Relaxed structures: P63/mmc YCuO2(11-20) on P63mc ZnO(10-10)

1 cell of YCuO2(11-20) on 4 of ZnO(10-10), with [1-100] along [1-21-3]; the film is strained by +2.3% and −4.9% in the plane and +1.3% along its normal. The learned potential PET-MAD placed the film on the substrate, for up to three pairs of terminations. DFT then relaxed up to 6 Å on each side of the interface, with the rest of the substrate held and the rest of the film rigid, and the same atoms of each slab alone.

The interface (22 Cu, 108 O, 22 Y and 64 Zn atoms), relaxed in r2SCAN+rVV10:
216
Lattice="3.232 5.2019 0 -9.6961 5.2019 0 0 0 53.76" pbc="T T F"
O -4.851 3.217 6.906
O -1.619 3.217 6.906
O 1.613 3.217 6.906
O -4.851 8.418 6.906
Zn -8.087 5.027 7.23
Zn -4.855 5.027 7.23
Zn -1.623 5.027 7.23
Zn 1.609 5.027 7.23
Zn -3.235 2.608 7.708
Zn -0.003 2.608 7.708
Zn -6.467 7.81 7.708
Zn -3.235 7.809 7.708
O -0.007 0.644 7.834
O -6.471 5.846 7.834
O -3.239 5.846 7.834
O -0.007 5.846 7.834
O -3.233 3.235 9.664
O -0.001 3.235 9.664
Zn -6.466 5.194 9.737
Zn -3.233 5.194 9.737
Zn -0.001 5.194 9.737
O -6.465 8.436 9.664
O -3.233 8.436 9.664
Zn -6.466 10.396 9.737
Zn -4.849 2.624 10.582
Zn -1.617 2.625 10.582
Zn 1.615 2.624 10.582
O -8.081 5.846 10.613
O -4.849 5.846 10.613
O -1.617 5.846 10.613
O 1.615 5.846 10.613
Zn -4.849 7.826 10.582
O -4.848 3.228 12.467
O -1.616 3.228 12.467
O 1.616 3.228 12.467
Zn -8.08 5.204 12.467
Zn -4.848 5.204 12.467
Zn -1.616 5.204 12.467
Zn 1.616 5.204 12.467
O -4.848 8.43 12.467
O 0 0.627 13.4
Zn -3.232 2.603 13.4
Zn 0 2.603 13.4
O -6.464 5.829 13.4
O -3.232 5.829 13.4
O 0 5.829 13.4
Zn -6.464 7.805 13.4
Zn -3.232 7.805 13.4
Zn 0 0.002 15.267
O -3.232 3.228 15.267
O 0 3.228 15.267
Zn -6.464 5.204 15.267
Zn -3.232 5.204 15.267
Zn 0 5.204 15.267
O -6.464 8.43 15.267
O -3.232 8.43 15.267
Zn -4.848 2.603 16.2
Zn -1.616 2.603 16.2
Zn 1.616 2.603 16.2
O -8.08 5.829 16.2
O -4.848 5.829 16.2
O -1.616 5.829 16.2
O 1.616 5.829 16.2
Zn -4.848 7.805 16.2
O -4.848 3.228 18.066
O -1.616 3.228 18.066
O 1.616 3.228 18.066
Zn -8.08 5.204 18.066
Zn -4.848 5.204 18.066
Zn -1.616 5.204 18.066
Zn 1.616 5.204 18.066
O -4.848 8.43 18.066
O 0 0.627 18.999
Zn -3.232 2.603 18.999
Zn 0 2.603 18.999
O -6.464 5.829 18.999
O -3.232 5.829 18.999
O 0 5.829 18.999
Zn -6.464 7.805 18.999
Zn -3.232 7.805 18.999
Zn 0 0.002 20.865
O -3.232 3.228 20.865
O 0 3.228 20.865
Zn -6.464 5.204 20.865
Zn -3.232 5.204 20.865
Zn 0 5.204 20.865
O -6.464 8.43 20.865
O -3.232 8.43 20.865
Zn -4.848 2.603 21.798
Zn -1.616 2.603 21.798
Zn 1.616 2.603 21.798
O -8.08 5.829 21.798
O -4.848 5.829 21.798
O -1.616 5.829 21.798
O 1.616 5.829 21.798
Zn -4.848 7.805 21.798
O -1.565 3.235 23.64
O -4.795 3.269 23.642
Zn 1.6 5.166 23.616
O 1.606 3.199 23.67
Zn -8.092 5.213 23.688
Zn -1.637 5.2 23.655
Zn -4.879 5.25 23.705
O -4.869 8.428 23.683
Zn -3.178 2.599 24.549
O 0.009 5.829 24.535
Zn -3.174 7.821 24.488
O -0.058 0.591 24.598
Zn -0.007 2.568 24.614
O -3.229 5.862 24.573
Zn -6.5 7.793 24.601
O -6.507 5.825 24.672
Zn 0.04 5.146 26.347
O -3.029 3.266 26.362
O -3.175 8.419 26.396
O 0.105 3.176 26.473
Zn -3.142 5.213 26.492
Zn 2.956 5.236 26.451
Zn -6.587 5.17 26.648
O -6.466 8.407 26.55
Zn -4.771 7.495 26.803
Zn -4.699 2.733 27.226
O -4.845 5.723 27.274
O -1.521 5.95 27.252
O -8.338 5.62 27.407
Zn -8.063 7.558 27.445
Zn -1.548 2.68 27.538
O 1.446 5.877 27.586
O -3.818 2.886 29.089
O -1.07 3.677 29.193
Y -0.415 5.867 29.214
Y -5.635 9.325 29.197
O -7.394 7.884 29.308
Cu -5.342 3.763 29.452
O -6.834 4.674 29.482
Cu 0.565 3.053 29.663
O -2.043 5.858 30.789
Cu -3.543 6.869 30.785
O -5.137 7.718 30.819
Y -2.558 3.662 30.852
Y -6.899 6.32 30.883
O -2.563 1.394 31.031
O -8.985 5.307 30.983
Cu -0.878 0.863 31.109
Cu 0.579 3.206 32.535
O -1.047 3.981 32.625
O -7.45 7.725 32.64
O -3.761 3.292 32.713
Cu -5.336 4.09 32.705
O -6.877 4.956 32.734
Y -0.775 6.242 32.682
Y -5.546 8.95 32.677
Cu -1.028 0.674 34.454
O -2.631 1.452 34.455
Y -2.371 3.71 34.455
O -9.12 5.1 34.455
O -2.116 5.97 34.456
Y -7.218 6.315 34.454
Cu -3.716 6.753 34.455
O -5.318 7.533 34.454
Cu 0.588 3.275 36.236
O -3.732 3.369 36.239
O -1.015 4.053 36.237
Cu -5.332 4.152 36.236
O -6.934 4.932 36.236
Y -0.755 6.311 36.237
O -7.504 7.701 36.237
Y -5.602 8.916 36.236
Cu -1.028 0.674 38.018
O -2.631 1.452 38.02
Y -2.371 3.71 38.019
O -9.12 5.1 38.019
O -2.116 5.97 38.021
Y -7.218 6.315 38.018
Cu -3.716 6.753 38.019
O -5.318 7.533 38.018
Cu 0.588 3.275 39.8
O -3.732 3.369 39.803
O -1.015 4.053 39.801
Cu -5.332 4.152 39.801
O -6.934 4.932 39.8
Y -0.755 6.311 39.801
O -7.504 7.701 39.801
Y -5.602 8.916 39.8
Cu -1.028 0.674 41.582
O -2.631 1.452 41.584
Y -2.371 3.71 41.583
O -9.12 5.1 41.583
O -2.116 5.97 41.585
Y -7.218 6.315 41.582
Cu -3.716 6.753 41.583
O -5.318 7.533 41.582
Y -0.756 6.311 43.321
Y -5.603 8.915 43.32
Cu 0.591 3.275 43.37
O -3.728 3.364 43.373
O -1.018 4.058 43.372
Cu -5.332 4.155 43.371
O -6.938 4.941 43.374
O -7.502 7.686 43.376
Cu -1.057 0.63 45.088
O -2.635 1.44 45.126
O -9.145 5.082 45.131
O -2.115 5.983 45.124
Cu -3.691 6.795 45.083
O -5.299 7.545 45.127
Y -2.369 3.71 45.248
Y -7.218 6.31 45.245
Cu 0.675 3.403 46.793
Cu -5.417 4.033 46.794
Y -0.76 6.314 46.752
Y -5.606 8.912 46.753
O -3.818 3.258 46.858
O -0.928 4.17 46.863
O -7.008 4.816 46.877
O -7.438 7.806 46.875

The strained slab of P63/mmc YCuO2(11-20) alone (22 Cu, 44 O and 22 Y atoms), relaxed in r2SCAN+rVV10:
88
Lattice="3.232 5.2019 0 -9.6961 5.2019 0 0 0 30.72" pbc="T T F"
O -3.829 3.248 6.519
O -0.942 4.165 6.521
O -7.02 4.796 6.515
O -7.455 7.805 6.516
Cu 0.664 3.413 6.563
Cu -5.437 3.998 6.563
Y -0.769 6.307 6.631
Y -5.631 8.919 6.628
Y -2.388 3.709 8.131
Y -7.226 6.303 8.133
O -5.309 7.544 8.245
Cu -1.077 0.613 8.286
O -2.646 1.437 8.256
O -9.157 5.085 8.255
O -2.127 5.98 8.255
Cu -3.692 6.812 8.279
Cu 0.581 3.274 9.996
O -3.74 3.36 10.008
Cu -5.348 4.138 9.999
O -1.028 4.052 10.005
O -6.948 4.93 10.004
O -7.514 7.683 10.001
Y -0.771 6.307 10.058
Y -5.617 8.911 10.056
Cu -1.04 0.667 11.796
O -2.643 1.446 11.798
Y -2.383 3.704 11.797
O -9.132 5.093 11.797
O -2.127 5.964 11.799
Y -7.229 6.309 11.796
Cu -3.727 6.747 11.797
O -5.33 7.526 11.796
Cu 0.576 3.268 13.578
O -3.744 3.363 13.581
O -1.027 4.046 13.58
Cu -5.343 4.146 13.579
O -6.946 4.925 13.578
Y -0.767 6.304 13.579
O -7.516 7.694 13.579
Y -5.613 8.909 13.578
Cu -1.04 0.667 15.36
O -2.643 1.446 15.362
Y -2.383 3.704 15.361
O -9.132 5.093 15.361
O -2.127 5.964 15.363
Y -7.229 6.309 15.36
Cu -3.727 6.747 15.361
O -5.33 7.526 15.36
Cu 0.576 3.268 17.142
O -3.744 3.363 17.145
O -1.027 4.046 17.144
Cu -5.343 4.146 17.143
O -6.946 4.925 17.142
Y -0.767 6.304 17.143
O -7.516 7.694 17.143
Y -5.613 8.909 17.142
Cu -1.04 0.667 18.924
O -2.643 1.446 18.926
Y -2.383 3.704 18.925
O -9.132 5.093 18.925
O -2.127 5.964 18.927
Y -7.229 6.309 18.924
Cu -3.727 6.747 18.925
O -5.33 7.526 18.924
Cu 0.579 3.269 20.712
O -3.739 3.357 20.716
Cu -5.343 4.148 20.713
O -1.03 4.052 20.714
O -6.95 4.935 20.716
Y -0.768 6.305 20.663
O -7.514 7.68 20.718
Y -5.615 8.909 20.663
Cu -1.069 0.624 22.431
Cu -3.703 6.789 22.425
O -2.647 1.434 22.468
O -9.156 5.075 22.473
O -2.127 5.976 22.467
O -5.311 7.538 22.469
Y -2.381 3.704 22.59
Y -7.23 6.304 22.587
Cu 0.664 3.397 24.135
Cu -5.428 4.026 24.137
Y -0.772 6.308 24.094
Y -5.618 8.905 24.095
O -3.83 3.251 24.2
O -0.94 4.164 24.205
O -7.02 4.81 24.219
O -7.449 7.8 24.217
